Relaxed structures from a DFT study of the etch step (*C)2SiF2 + HF(g) + H2O(g) → (*C)SiF3 + *CH + H2O(g) (HF breaking the Si-C back bond, with H2O as the proton's relay; once the site has reacted with 1 HF) on 4H-SiC(0001), with one H on each top Si atom

They can include metastable forms, forms that only their symmetry keeps from distorting, and reference structures, such as a clean host or a free molecule. Many lattices were held, and may come from another functional. Learned potentials proposed many of the starting structures, and made any amorphous part.

A slab (48 C, 3 F, 25 H and 48 Si atoms), relaxed in r2SCAN+rVV10 with the first 36 atoms held:
124
Lattice="10.6518 0 0 -5.3259 9.2248 0 0 0 27.5" pbc="T T F"
H 0 0 6
H 5.326 0 6
H 2.663 1.537 6
H 7.989 1.537 6
H 0 3.075 6
H 5.326 3.075 6
H -2.663 4.612 6
H 2.663 4.612 6
H 0 6.15 6
H 5.326 6.15 6
H -2.663 7.687 6
H 2.663 7.687 6
C 0 0 7.098
C 5.326 0 7.098
C 2.663 1.537 7.098
C 7.989 1.537 7.098
C 0 3.075 7.098
C 5.326 3.075 7.098
C -2.663 4.612 7.098
C 2.663 4.612 7.098
C 0 6.15 7.098
C 5.326 6.15 7.098
C -2.663 7.687 7.098
C 2.663 7.687 7.098
Si 3.551 0 7.729
Si 8.877 0 7.729
Si 0.888 1.537 7.729
Si 6.214 1.537 7.729
Si -1.775 3.075 7.729
Si 3.551 3.075 7.729
Si 0.888 4.612 7.729
Si 6.213 4.612 7.729
Si -1.775 6.15 7.729
Si 3.551 6.15 7.729
Si -4.438 7.687 7.729
Si 0.888 7.687 7.729
C 8.877 0.004 9.605
C 0.884 1.54 9.605
C 6.211 1.537 9.608
C -1.78 3.083 9.624
C 3.55 3.073 9.604
C 0.89 4.614 9.609
C 6.218 4.615 9.627
C -1.779 6.147 9.627
C 3.564 6.15 9.623
C -4.438 7.688 9.624
C 0.89 7.687 9.605
C -1.782 9.214 9.623
Si -0.003 0.006 10.236
Si 2.659 1.537 10.23
Si 7.987 1.538 10.237
Si 0 3.078 10.238
Si 5.323 3.074 10.236
Si 2.667 4.611 10.233
Si 0.003 6.152 10.236
Si 2.666 7.691 10.23
Si -0.001 9.221 10.233
Si -2.666 4.619 10.28
Si 5.343 6.151 10.27
Si -2.672 7.673 10.27
C -0.006 0.012 12.111
C 2.654 1.538 12.098
C 7.985 1.536 12.111
C 0.004 3.079 12.111
C 5.317 3.071 12.106
C 2.668 4.613 12.104
C 0.008 6.156 12.107
C 2.667 7.695 12.099
C -0.002 9.221 12.104
C -2.66 4.608 12.208
C 5.351 6.152 12.186
C -2.676 7.666 12.186
Si 1.763 0.016 12.746
Si 7.097 0.002 12.74
Si 4.424 1.529 12.727
Si 1.777 3.08 12.741
Si 1.79 6.158 12.727
Si 4.432 7.707 12.746
Si -0.895 1.551 12.752
Si 7.079 3.048 12.767
Si -0.854 4.618 12.768
Si 4.434 4.604 12.755
Si -0.878 7.687 12.755
Si -3.535 6.123 12.905
C 7.082 0.009 14.625
C 1.742 0.067 14.617
C 4.394 1.517 14.595
C -0.904 1.568 14.643
C 6.997 2.964 14.639
C 1.778 3.097 14.626
C -0.74 4.647 14.639
C 4.426 4.613 14.632
C 1.815 6.179 14.594
C -0.881 7.699 14.632
C 4.398 7.75 14.617
H 7.461 3.878 14.99
H -1.764 4.7 14.99
C -3.615 6.262 15.02
Si 5.317 0.023 15.241
Si 2.648 1.573 15.239
Si 2.649 4.633 15.241
Si 2.641 7.719 15.239
Si -0.018 0.033 15.255
Si 7.976 1.522 15.275
Si 5.241 3.033 15.263
Si 0.021 3.08 15.275
Si 0.078 6.203 15.262
Si 5.163 6.207 15.28
Si -2.63 7.857 15.279
H -0.003 0.006 16.743
H 5.318 0.044 16.729
H 2.657 1.565 16.727
H 5.055 2.915 16.724
H 2.63 4.643 16.728
H 4.882 6.167 16.737
H 0.273 6.303 16.723
H 2.644 7.707 16.726
H -2.455 8.08 16.737
H 7.997 1.496 16.762
H 0.034 3.049 16.762
Si -3.282 5.685 16.782
F 6.767 4.284 17.194
F -1.768 5.504 17.195
F -3.852 6.672 17.879
